Relaxed structures from a DFT study of these cases:
- bis(acetylacetonato)dioxomolybdenum adsorbed on a full inhibitor layer of acetic acid (bound by AcOH → C2H3O* + O* + ½ H2; 3.9 per nm²) on bare Mo(110)
- the reaction MoO2(acac)2 → MoO(acac)2* + O* (MoO2(acac)2 = bis(acetylacetonato)dioxomolybdenum) at a full inhibitor layer of acetic acid (bound by AcOH → C2H3O* + O* + ½ H2; 3.9 per nm²) on bare Mo(110)
- the reaction MoO2(acac)2 → C10H13MoO6* + H* (by C-H scission; MoO2(acac)2 = bis(acetylacetonato)dioxomolybdenum) at a full inhibitor layer of acetic acid (bound by AcOH → C2H3O* + O* + ½ H2; 3.9 per nm²) on bare Mo(110)
- the reaction [O]* + MoO2(acac)2 → acac* + [O]MoO2(acac) (MoO2(acac)2 = bis(acetylacetonato)dioxomolybdenum) at a full inhibitor layer of acetic acid (bound by AcOH → C2H3O* + O* + ½ H2; 3.9 per nm²) on bare Mo(110)
- bis(acetylacetonato)dioxomolybdenum adsorbed on a full inhibitor layer of acetic acid (bound by AcOH → C2H3O* + O* + ½ H2; 3.9 per nm²), less one molecule per cell, on bare Mo(110)
- the reaction MoO2(acac)2 → C10H13MoO6* + H* (by C-H scission; MoO2(acac)2 = bis(acetylacetonato)dioxomolybdenum) at a full inhibitor layer of acetic acid (bound by AcOH → C2H3O* + O* + ½ H2; 3.9 per nm²), less one molecule per cell, on bare Mo(110)

They can include metastable forms and reference structures, such as a clean host or a free molecule. Learned potentials proposed many of the starting structures, and made any amorphous part.

A slab (C20H29Mo89O16, net moment 1.8 μB), relaxed in r2SCAN+rVV10 with the first 44 atoms held:
154
Lattice="12.9631 0 0 -6.1003 11.8623 0 0 0 27.5" pbc="T T F"
Mo 6.482 0 6
Mo 9.15 0.539 6
Mo 11.819 1.078 6
Mo 1.525 1.618 6
Mo 4.194 2.157 6
Mo 6.863 2.696 6
Mo 9.532 3.235 6
Mo -0.762 3.774 6
Mo 1.906 4.314 6
Mo 4.575 4.853 6
Mo 7.244 5.392 6
Mo -3.05 5.931 6
Mo -0.381 6.47 6
Mo 2.288 7.01 6
Mo 4.957 7.549 6
Mo 7.625 8.088 6
Mo -2.669 8.627 6
Mo 0 9.166 6
Mo 2.669 9.706 6
Mo 5.338 10.245 6
Mo -4.957 10.784 6
Mo -2.288 11.323 6
Mo 0 0 8.223
Mo 2.669 0.539 8.223
Mo 5.338 1.078 8.223
Mo 8.007 1.618 8.223
Mo 10.676 2.157 8.223
Mo 0.381 2.696 8.223
Mo 3.05 3.235 8.223
Mo 5.719 3.774 8.223
Mo 8.388 4.314 8.223
Mo -1.906 4.853 8.223
Mo 0.763 5.392 8.223
Mo 3.431 5.931 8.223
Mo 6.1 6.47 8.223
Mo 8.769 7.01 8.223
Mo -1.525 7.549 8.223
Mo 1.144 8.088 8.223
Mo 3.813 8.627 8.223
Mo 6.482 9.166 8.223
Mo -3.813 9.706 8.223
Mo -1.144 10.245 8.223
Mo 1.525 10.784 8.223
Mo 4.194 11.323 8.223
Mo 1.567 1.624 10.437
Mo 4.185 2.153 10.441
Mo 6.844 2.719 10.445
Mo -0.761 3.742 10.449
Mo 1.898 4.32 10.44
Mo 4.582 4.864 10.45
Mo 7.261 5.413 10.431
Mo 9.901 5.928 10.433
Mo 0.016 9.159 10.389
Mo -4.925 10.757 10.436
Mo 0.393 11.836 10.381
Mo 9.146 0.57 10.51
Mo 11.819 1.076 10.468
Mo 9.508 3.255 10.491
Mo -0.388 6.459 10.456
Mo 2.306 7.045 10.469
Mo 4.986 7.562 10.503
Mo 7.622 8.109 10.501
Mo -2.653 8.62 10.49
Mo 2.685 9.721 10.5
Mo 5.323 10.258 10.472
Mo -2.276 11.316 10.485
Mo 0.092 0.089 12.546
Mo 5.42 1.054 12.608
Mo 0.299 2.744 12.633
Mo 5.77 3.8 12.574
Mo -1.852 4.919 12.648
Mo 0.763 5.392 12.562
Mo -1.521 7.584 12.607
Mo -1.12 10.237 12.626
Mo 1.505 10.705 12.644
Mo 2.686 0.595 12.734
Mo 7.95 1.525 12.669
Mo 3.093 3.259 12.668
Mo 8.413 4.261 12.665
Mo 3.418 5.88 12.686
Mo 6.081 6.472 12.658
Mo 8.833 6.952 12.671
Mo 1.106 8.05 12.664
Mo 3.842 8.66 12.716
Mo 6.39 9.412 12.746
Mo 10.682 2.198 12.773
Mo -3.913 9.733 12.775
Mo 4.294 11.365 12.821
O 1.769 6.534 13.819
O 4.56 7.054 13.833
O 8.636 0.04 13.852
O 9.032 2.77 13.862
O -0.287 4.298 13.866
H 3.286 4.519 13.984
O 2.19 9.248 13.988
C 4.668 2.289 14.125
O 7.284 7.527 14.055
C -0.607 1.244 14.188
O 9.522 5.45 14.208
C -2.467 6.443 14.197
O 4.76 9.765 14.221
O 11.018 0.899 14.337
O 3.324 1.958 14.313
C 7.922 8.758 14.277
C -2.241 10.798 14.278
O -3.534 11.145 14.386
H 6.041 3.778 14.955
C 5.273 3.042 15.281
H 1.012 2.082 15.362
C -0.011 1.718 15.487
H -1.197 7.547 15.533
H -0.504 10.368 15.506
C -1.929 6.734 15.566
C -1.536 10.709 15.606
C 7.851 9.069 15.742
H 4.509 3.598 15.831
Mo 3.416 9.385 15.771
H 5.812 2.358 15.946
H -0.619 2.514 15.929
H 9.213 2.109 15.981
H -1.425 5.844 15.957
O 3.099 7.534 15.965
H -4.66 10.03 15.971
H 2.034 5.248 16.121
H 6.803 9.082 16.058
H -1.541 11.691 16.092
H 0.018 0.869 16.182
H -2.74 7.008 16.248
H -2.086 10.006 16.243
H 8.352 8.279 16.313
O 3.453 11.34 16.26
C 2.807 5.43 16.855
C 3.45 6.623 16.886
C 8.852 0.27 16.969
C 9.29 1.694 16.991
O 1.808 9.424 17.077
O 4.74 9.259 17.249
H 10.343 1.742 17.271
H 3.067 4.655 17.563
H 8.695 2.289 17.682
C 1.242 10.367 17.73
C 1.636 11.702 17.694
C 4.48 6.963 17.834
C 5.049 8.19 17.969
H -0.517 9.215 18.066
H 7.195 0.56 18.29
H 4.796 6.181 18.511
H 6.987 8.889 18.522
C 0.107 9.928 18.604
C 6.097 8.473 19
H -0.493 10.767 18.951
H 0.517 9.403 19.471
H 6.372 7.576 19.552
H 5.732 9.228 19.701

A slab (C20H29Mo89O16), relaxed in r2SCAN+rVV10 with the first 44 atoms held:
154
Lattice="12.9631 0 0 -6.1003 11.8623 0 0 0 27.5" pbc="T T F"
Mo 6.482 0 6
Mo 9.15 0.539 6
Mo 11.819 1.078 6
Mo 1.525 1.618 6
Mo 4.194 2.157 6
Mo 6.863 2.696 6
Mo 9.532 3.235 6
Mo -0.762 3.774 6
Mo 1.906 4.314 6
Mo 4.575 4.853 6
Mo 7.244 5.392 6
Mo -3.05 5.931 6
Mo -0.381 6.47 6
Mo 2.288 7.01 6
Mo 4.957 7.549 6
Mo 7.625 8.088 6
Mo -2.669 8.627 6
Mo 0 9.166 6
Mo 2.669 9.706 6
Mo 5.338 10.245 6
Mo -4.957 10.784 6
Mo -2.288 11.323 6
Mo 0 0 8.223
Mo 2.669 0.539 8.223
Mo 5.338 1.078 8.223
Mo 8.007 1.618 8.223
Mo 10.676 2.157 8.223
Mo 0.381 2.696 8.223
Mo 3.05 3.235 8.223
Mo 5.719 3.774 8.223
Mo 8.388 4.314 8.223
Mo -1.906 4.853 8.223
Mo 0.763 5.392 8.223
Mo 3.431 5.931 8.223
Mo 6.1 6.47 8.223
Mo 8.769 7.01 8.223
Mo -1.525 7.549 8.223
Mo 1.144 8.088 8.223
Mo 3.813 8.627 8.223
Mo 6.482 9.166 8.223
Mo -3.813 9.706 8.223
Mo -1.144 10.245 8.223
Mo 1.525 10.784 8.223
Mo 4.194 11.323 8.223
Mo 1.546 1.627 10.446
Mo -0.766 3.752 10.444
Mo 1.899 4.334 10.428
Mo 4.591 4.857 10.438
Mo 9.887 5.927 10.44
Mo -0.398 6.458 10.438
Mo 0.022 9.152 10.381
Mo 0.383 11.843 10.408
Mo 9.141 0.556 10.495
Mo 11.838 1.078 10.463
Mo 4.187 2.173 10.467
Mo 6.85 2.71 10.458
Mo 9.513 3.243 10.509
Mo 7.264 5.41 10.459
Mo 2.315 7.027 10.46
Mo 4.989 7.546 10.489
Mo 7.627 8.107 10.468
Mo -2.654 8.634 10.482
Mo 2.671 9.731 10.464
Mo 5.334 10.262 10.463
Mo -4.908 10.79 10.478
Mo -2.274 11.343 10.489
Mo 0.768 5.422 12.537
Mo 0.045 0.134 12.565
Mo 3.085 3.283 12.595
Mo 5.753 3.817 12.624
Mo -1.534 7.603 12.599
Mo 3.857 8.725 12.629
Mo 5.412 1.063 12.652
Mo 7.992 1.542 12.692
Mo 10.679 2.192 12.678
Mo 0.28 2.793 12.698
Mo 8.417 4.25 12.692
Mo -1.837 4.922 12.654
Mo 3.399 5.931 12.675
Mo 6.023 6.483 12.666
Mo 8.827 7.062 12.731
Mo 1.123 8.051 12.652
Mo 6.577 9.284 12.707
Mo -3.884 9.798 12.74
Mo -1.086 10.249 12.668
Mo 1.538 10.71 12.657
Mo 2.698 0.639 12.773
Mo 4.315 11.345 12.759
O 8.742 0.03 13.837
O 1.813 6.521 13.822
H -0.574 8.723 13.798
O 9.124 2.75 13.885
O -0.261 4.364 13.889
O 4.487 7.178 13.912
O 2.203 9.174 13.991
O 4.981 9.722 14
C 4.637 2.407 14.107
O 7.16 7.629 14.087
O 11.59 0.555 14.233
O 9.42 5.548 14.171
C -2.396 6.376 14.192
C -0.452 1.567 14.254
O 3.28 2.141 14.33
C 8.143 8.622 14.285
C -1.926 11.206 14.308
O -3.304 11.128 14.363
H 6.035 3.949 14.847
C 5.301 3.185 15.216
Mo 3.613 8.598 15.405
H -0.806 6.852 15.537
C 0.061 1.848 15.635
H 0.979 2.434 15.596
C -1.833 6.485 15.578
H -0.279 11.683 15.629
C -1.357 11.525 15.66
H 4.563 3.729 15.811
C 8.347 8.819 15.756
H 5.905 2.531 15.853
O 3.331 6.619 15.944
H -3.739 9.429 15.958
O 3.666 10.402 15.974
H 4.243 0.535 16.095
H -1.833 5.497 16.05
H 0.256 0.906 16.158
H -0.688 2.417 16.198
H -2.426 7.165 16.197
H 8.446 7.843 16.242
H 7.464 9.31 16.18
H -1.556 10.67 16.32
H 10.454 0.937 16.414
H 2.458 4.329 16.383
O 2.068 8.506 16.669
O 5.104 8.366 16.82
C 3.014 11.219 16.822
C 9.592 0.614 16.975
C 3.399 6.099 17.103
H -0.517 8.554 17.234
C 2.522 4.906 17.307
C 1.42 9.434 17.343
H 1.512 5.275 17.514
C 1.837 10.717 17.468
H 9.079 1.309 17.624
C 5.124 7.638 17.87
C 0.179 8.914 17.996
H 2.848 4.278 18.134
C 4.244 6.579 18.105
H 1.266 11.402 18.08
H 7.174 7.792 18.398
H 0.423 8.063 18.638
H -0.309 9.684 18.592
C 6.199 7.973 18.856
H 4.308 6.04 19.039
H 6.151 9.037 19.093
H 6.118 7.385 19.766

A slab (C20H29Mo89O16), relaxed in r2SCAN+rVV10 with the first 44 atoms held:
154
Lattice="12.9631 0 0 -6.1003 11.8623 0 0 0 27.5" pbc="T T F"
Mo 6.482 0 6
Mo 9.15 0.539 6
Mo 11.819 1.078 6
Mo 1.525 1.618 6
Mo 4.194 2.157 6
Mo 6.863 2.696 6
Mo 9.532 3.235 6
Mo -0.762 3.774 6
Mo 1.906 4.314 6
Mo 4.575 4.853 6
Mo 7.244 5.392 6
Mo -3.05 5.931 6
Mo -0.381 6.47 6
Mo 2.288 7.01 6
Mo 4.957 7.549 6
Mo 7.625 8.088 6
Mo -2.669 8.627 6
Mo 0 9.166 6
Mo 2.669 9.706 6
Mo 5.338 10.245 6
Mo -4.957 10.784 6
Mo -2.288 11.323 6
Mo 0 0 8.223
Mo 2.669 0.539 8.223
Mo 5.338 1.078 8.223
Mo 8.007 1.618 8.223
Mo 10.676 2.157 8.223
Mo 0.381 2.696 8.223
Mo 3.05 3.235 8.223
Mo 5.719 3.774 8.223
Mo 8.388 4.314 8.223
Mo -1.906 4.853 8.223
Mo 0.763 5.392 8.223
Mo 3.431 5.931 8.223
Mo 6.1 6.47 8.223
Mo 8.769 7.01 8.223
Mo -1.525 7.549 8.223
Mo 1.144 8.088 8.223
Mo 3.813 8.627 8.223
Mo 6.482 9.166 8.223
Mo -3.813 9.706 8.223
Mo -1.144 10.245 8.223
Mo 1.525 10.784 8.223
Mo 4.194 11.323 8.223
Mo 1.552 1.625 10.42
Mo 6.846 2.713 10.446
Mo -0.766 3.747 10.448
Mo 1.896 4.323 10.421
Mo 4.593 4.861 10.432
Mo 7.265 5.415 10.438
Mo 9.899 5.934 10.434
Mo 0.03 9.14 10.385
Mo -4.918 10.774 10.446
Mo 0.382 11.836 10.391
Mo 9.145 0.568 10.505
Mo 11.814 1.083 10.463
Mo 4.183 2.167 10.457
Mo 9.508 3.259 10.492
Mo -0.383 6.456 10.454
Mo 2.316 7.024 10.474
Mo 4.991 7.56 10.503
Mo 7.624 8.111 10.489
Mo -2.649 8.627 10.488
Mo 2.691 9.722 10.497
Mo 5.326 10.262 10.483
Mo -2.281 11.329 10.486
Mo 0.08 0.104 12.555
Mo 5.403 1.046 12.629
Mo 0.322 2.745 12.625
Mo 3.089 3.258 12.59
Mo 5.746 3.798 12.593
Mo -1.846 4.93 12.649
Mo 0.779 5.381 12.563
Mo 3.402 5.91 12.646
Mo 6.078 6.479 12.636
Mo -1.516 7.583 12.623
Mo 1.51 10.715 12.641
Mo 7.954 1.557 12.66
Mo 8.425 4.269 12.66
Mo 8.853 7.002 12.695
Mo 1.144 8.046 12.689
Mo 3.848 8.681 12.721
Mo -3.918 9.756 12.729
Mo -1.077 10.235 12.661
Mo 2.675 0.625 12.762
Mo 10.69 2.206 12.778
Mo 6.429 9.419 12.751
Mo 4.294 11.383 12.814
O 8.63 0.061 13.826
O 1.822 6.477 13.84
O 4.562 7.037 13.814
H -0.504 8.704 13.786
O 9.043 2.783 13.86
O -0.279 4.283 13.863
C 4.654 2.371 14.096
O 7.215 7.575 14.059
O 2.194 9.262 14.057
C -0.598 1.245 14.204
O 9.492 5.492 14.189
C -2.419 6.42 14.227
O 4.761 9.793 14.203
O 11.026 0.903 14.344
O 3.296 2.116 14.323
C 8.021 8.696 14.261
O -3.305 11.106 14.341
C -1.93 11.154 14.303
H 6.052 3.909 14.84
C 5.35 3.115 15.208
H 1.009 2.094 15.381
C -0.014 1.73 15.504
H 2.821 4.882 15.645
C -1.905 6.574 15.628
H -0.28 11.579 15.637
H -1.056 7.257 15.66
C 8.099 8.973 15.735
Mo 3.341 9.414 15.744
C -1.361 11.443 15.661
H 5.996 2.446 15.788
H -0.626 2.527 15.939
H 4.63 3.614 15.86
O 3.134 7.492 15.884
H -1.585 5.594 16.001
H -4.16 9.77 15.958
H 4.26 0.461 16.102
H 7.104 9.267 16.09
O 3.368 11.237 16.142
H 0.01 0.888 16.206
H 9.971 1.874 16.285
H -2.692 6.949 16.289
H 8.381 8.058 16.267
H -1.585 10.587 16.31
C 2.617 5.321 16.628
H 1.543 5.528 16.633
C 3.363 6.599 16.784
O 1.775 9.362 16.95
C 8.894 0.218 17.033
C 9.258 1.518 17.011
O 4.674 9.09 17.183
H 2.862 4.608 17.413
H 8.783 2.215 17.687
C 4.272 6.848 17.807
C 1.34 10.249 17.831
C 4.929 8.071 17.938
C 1.793 11.525 17.905
H -0.549 9.307 18.118
H 4.5 6.058 18.509
H 6.939 8.496 18.488
H 7.433 0.337 18.616
C 0.268 9.708 18.722
C 5.979 8.302 18.973
H 0.662 8.878 19.315
H -0.121 10.472 19.393
H 6.085 7.446 19.636
H 5.731 9.191 19.557

A slab (C10H15Mo88O10), relaxed in r2SCAN+rVV10 with the first 44 atoms held:
123
Lattice="12.9631 0 0 -6.1003 11.8623 0 0 0 25" pbc="T T F"
Mo 6.482 0 6
Mo 9.15 0.539 6
Mo 11.819 1.078 6
Mo 1.525 1.618 6
Mo 4.194 2.157 6
Mo 6.863 2.696 6
Mo 9.532 3.235 6
Mo -0.762 3.774 6
Mo 1.906 4.314 6
Mo 4.575 4.853 6
Mo 7.244 5.392 6
Mo -3.05 5.931 6
Mo -0.381 6.47 6
Mo 2.288 7.01 6
Mo 4.957 7.549 6
Mo 7.625 8.088 6
Mo -2.669 8.627 6
Mo 0 9.166 6
Mo 2.669 9.706 6
Mo 5.338 10.245 6
Mo -4.957 10.784 6
Mo -2.288 11.323 6
Mo 0 0 8.223
Mo 2.669 0.539 8.223
Mo 5.338 1.078 8.223
Mo 8.007 1.618 8.223
Mo 10.676 2.157 8.223
Mo 0.381 2.696 8.223
Mo 3.05 3.235 8.223
Mo 5.719 3.774 8.223
Mo 8.388 4.314 8.223
Mo -1.906 4.853 8.223
Mo 0.763 5.392 8.223
Mo 3.431 5.931 8.223
Mo 6.1 6.47 8.223
Mo 8.769 7.01 8.223
Mo -1.525 7.549 8.223
Mo 1.144 8.088 8.223
Mo 3.813 8.627 8.223
Mo 6.482 9.166 8.223
Mo -3.813 9.706 8.223
Mo -1.144 10.245 8.223
Mo 1.525 10.784 8.223
Mo 4.194 11.323 8.223
Mo 1.539 1.622 10.437
Mo 1.895 4.328 10.438
Mo 4.592 4.855 10.443
Mo 7.251 5.419 10.447
Mo 0.023 9.142 10.364
Mo 5.333 10.268 10.44
Mo -4.918 10.777 10.434
Mo 0.391 11.819 10.415
Mo 9.163 0.568 10.52
Mo 11.814 1.075 10.476
Mo 4.174 2.16 10.463
Mo 6.846 2.707 10.458
Mo 9.506 3.262 10.501
Mo -0.761 3.745 10.469
Mo 9.906 5.928 10.451
Mo -0.383 6.461 10.476
Mo 2.317 7.02 10.458
Mo 4.973 7.554 10.491
Mo 7.622 8.1 10.476
Mo -2.644 8.631 10.488
Mo 2.694 9.714 10.464
Mo -2.286 11.329 10.48
Mo 0.023 0.056 12.569
Mo 5.374 1.067 12.648
Mo 0.292 2.74 12.644
Mo 3.079 3.267 12.603
Mo 5.721 3.82 12.598
Mo 0.788 5.397 12.591
Mo -1.498 7.588 12.616
Mo 1.151 8.073 12.628
Mo 3.939 8.709 12.642
Mo 6.518 9.3 12.616
Mo -1.09 10.236 12.641
Mo 1.469 10.692 12.563
Mo 7.905 1.562 12.684
Mo 8.399 4.269 12.668
Mo -1.843 4.907 12.678
Mo 3.409 5.908 12.686
Mo 6.084 6.449 12.687
Mo 8.841 7.014 12.703
Mo -3.855 9.744 12.726
Mo 2.632 0.603 12.753
Mo 10.655 2.211 12.784
Mo 4.161 11.301 12.778
O 1.856 6.608 13.825
O 4.53 7.169 13.817
O 2.49 11.847 13.821
O 9.003 2.772 13.867
O -0.267 4.3 13.88
C 4.595 2.368 14.124
O 7.268 7.548 14.087
C 12.276 1.211 14.193
O 9.531 5.44 14.188
C -2.475 6.454 14.197
O 10.941 0.835 14.313
O 3.234 2.073 14.301
C 7.946 8.778 14.259
O -3.341 11.1 14.336
C -1.964 11.086 14.315
H 5.998 3.812 14.986
C 5.195 3.11 15.292
H 0.875 2.118 15.389
C -0.13 1.705 15.501
C -1.98 6.757 15.578
H -1.354 7.654 15.578
C 7.939 9.133 15.716
C -1.409 11.367 15.681
H -0.325 11.469 15.669
H 4.431 3.687 15.821
H -0.782 2.464 15.943
H -1.377 5.918 15.94
H -4.696 10.157 15.87
H 5.683 2.414 15.983
H 4.232 0.404 16.104
H 6.929 8.999 16.115
H -0.066 0.857 16.192
H -2.819 6.905 16.264
H 8.602 8.465 16.276
H -1.676 10.528 16.335

A slab (C20H29Mo89O16, net moment 1.8 μB), relaxed in r2SCAN+rVV10 with the first 44 atoms held:
154
Lattice="12.9631 0 0 -6.1003 11.8623 0 0 0 27.5" pbc="T T F"
Mo 6.482 0 6
Mo 9.15 0.539 6
Mo 11.819 1.078 6
Mo 1.525 1.618 6
Mo 4.194 2.157 6
Mo 6.863 2.696 6
Mo 9.532 3.235 6
Mo -0.762 3.774 6
Mo 1.906 4.314 6
Mo 4.575 4.853 6
Mo 7.244 5.392 6
Mo -3.05 5.931 6
Mo -0.381 6.47 6
Mo 2.288 7.01 6
Mo 4.957 7.549 6
Mo 7.625 8.088 6
Mo -2.669 8.627 6
Mo 0 9.166 6
Mo 2.669 9.706 6
Mo 5.338 10.245 6
Mo -4.957 10.784 6
Mo -2.288 11.323 6
Mo 0 0 8.223
Mo 2.669 0.539 8.223
Mo 5.338 1.078 8.223
Mo 8.007 1.618 8.223
Mo 10.676 2.157 8.223
Mo 0.381 2.696 8.223
Mo 3.05 3.235 8.223
Mo 5.719 3.774 8.223
Mo 8.388 4.314 8.223
Mo -1.906 4.853 8.223
Mo 0.763 5.392 8.223
Mo 3.431 5.931 8.223
Mo 6.1 6.47 8.223
Mo 8.769 7.01 8.223
Mo -1.525 7.549 8.223
Mo 1.144 8.088 8.223
Mo 3.813 8.627 8.223
Mo 6.482 9.166 8.223
Mo -3.813 9.706 8.223
Mo -1.144 10.245 8.223
Mo 1.525 10.784 8.223
Mo 4.194 11.323 8.223
Mo 1.553 1.625 10.419
Mo 6.845 2.713 10.449
Mo -0.766 3.748 10.449
Mo 1.895 4.324 10.422
Mo 4.592 4.862 10.434
Mo 7.264 5.414 10.441
Mo 9.899 5.935 10.433
Mo 0.031 9.14 10.39
Mo -4.915 10.772 10.443
Mo 0.382 11.836 10.393
Mo 9.145 0.569 10.507
Mo 11.813 1.083 10.462
Mo 4.184 2.168 10.456
Mo 9.507 3.259 10.493
Mo -0.384 6.457 10.455
Mo 2.315 7.024 10.475
Mo 4.994 7.558 10.498
Mo 7.626 8.11 10.486
Mo -2.648 8.627 10.489
Mo 2.689 9.724 10.493
Mo 5.328 10.263 10.476
Mo -2.281 11.329 10.487
Mo 0.085 0.107 12.55
Mo 5.406 1.046 12.631
Mo 0.323 2.744 12.625
Mo 3.086 3.257 12.587
Mo 5.742 3.8 12.597
Mo -1.85 4.931 12.644
Mo 0.776 5.381 12.567
Mo 6.065 6.488 12.641
Mo -1.517 7.58 12.625
Mo 1.515 10.711 12.644
Mo 7.954 1.55 12.666
Mo 8.424 4.271 12.659
Mo 3.4 5.915 12.65
Mo 8.842 7.006 12.692
Mo 1.146 8.043 12.696
Mo 3.853 8.685 12.7
Mo 6.435 9.414 12.743
Mo -3.922 9.759 12.736
Mo -1.077 10.236 12.668
Mo 2.677 0.626 12.759
Mo 10.689 2.207 12.783
Mo 4.296 11.381 12.816
O 8.637 0.05 13.834
O 1.824 6.473 13.844
O 4.543 7.055 13.818
H -0.495 8.705 13.786
O 9.04 2.782 13.857
O -0.292 4.277 13.859
C 4.654 2.373 14.094
O 7.224 7.575 14.06
O 2.216 9.236 14.058
O 4.797 9.796 14.143
C -0.6 1.229 14.206
O 9.495 5.49 14.182
C -2.431 6.432 14.228
O 11.021 0.905 14.345
O 3.296 2.116 14.318
C 8.009 8.71 14.273
O -3.327 11.113 14.343
C -1.954 11.14 14.308
H 6.053 3.916 14.825
C 5.342 3.131 15.2
H 1.005 2.092 15.379
C -0.015 1.722 15.502
C -1.928 6.59 15.632
H -0.3 11.554 15.644
H -1.133 7.333 15.685
C 8.063 8.993 15.745
C -1.383 11.43 15.663
H 5.982 2.471 15.796
H 4.619 3.647 15.835
H 2.731 4.942 15.82
Mo 3.307 9.454 15.773
H -0.635 2.512 15.937
H -1.532 5.627 15.977
O 3.17 7.451 15.965
H -4.248 9.833 15.967
H 4.248 0.458 16.096
H 7.05 9.223 16.096
H 0.013 0.88 16.204
O 3.431 11.28 16.224
H 9.887 1.931 16.349
H -2.742 6.88 16.303
H 8.401 8.101 16.283
H -1.621 10.583 16.319
C 2.676 5.335 16.838
C 3.389 6.647 16.92
C 8.802 0.241 17.011
C 9.105 1.559 16.992
H 1.615 5.512 17.036
O 1.805 9.287 17.067
O 4.7 9.178 17.259
H 8.521 2.253 17.581
H 3.056 4.61 17.555
C 1.255 10.239 17.8
C 1.638 11.542 17.803
C 4.243 6.967 17.982
H -0.591 9.201 18.047
C 4.894 8.195 18.063
H 7.206 0.366 18.449
H 4.442 6.222 18.738
H 6.869 8.683 18.665
C 0.142 9.729 18.662
C 5.907 8.46 19.131
H -0.354 10.533 19.203
H 0.534 9.002 19.38
H 5.613 9.349 19.694
H 6.021 7.616 19.807
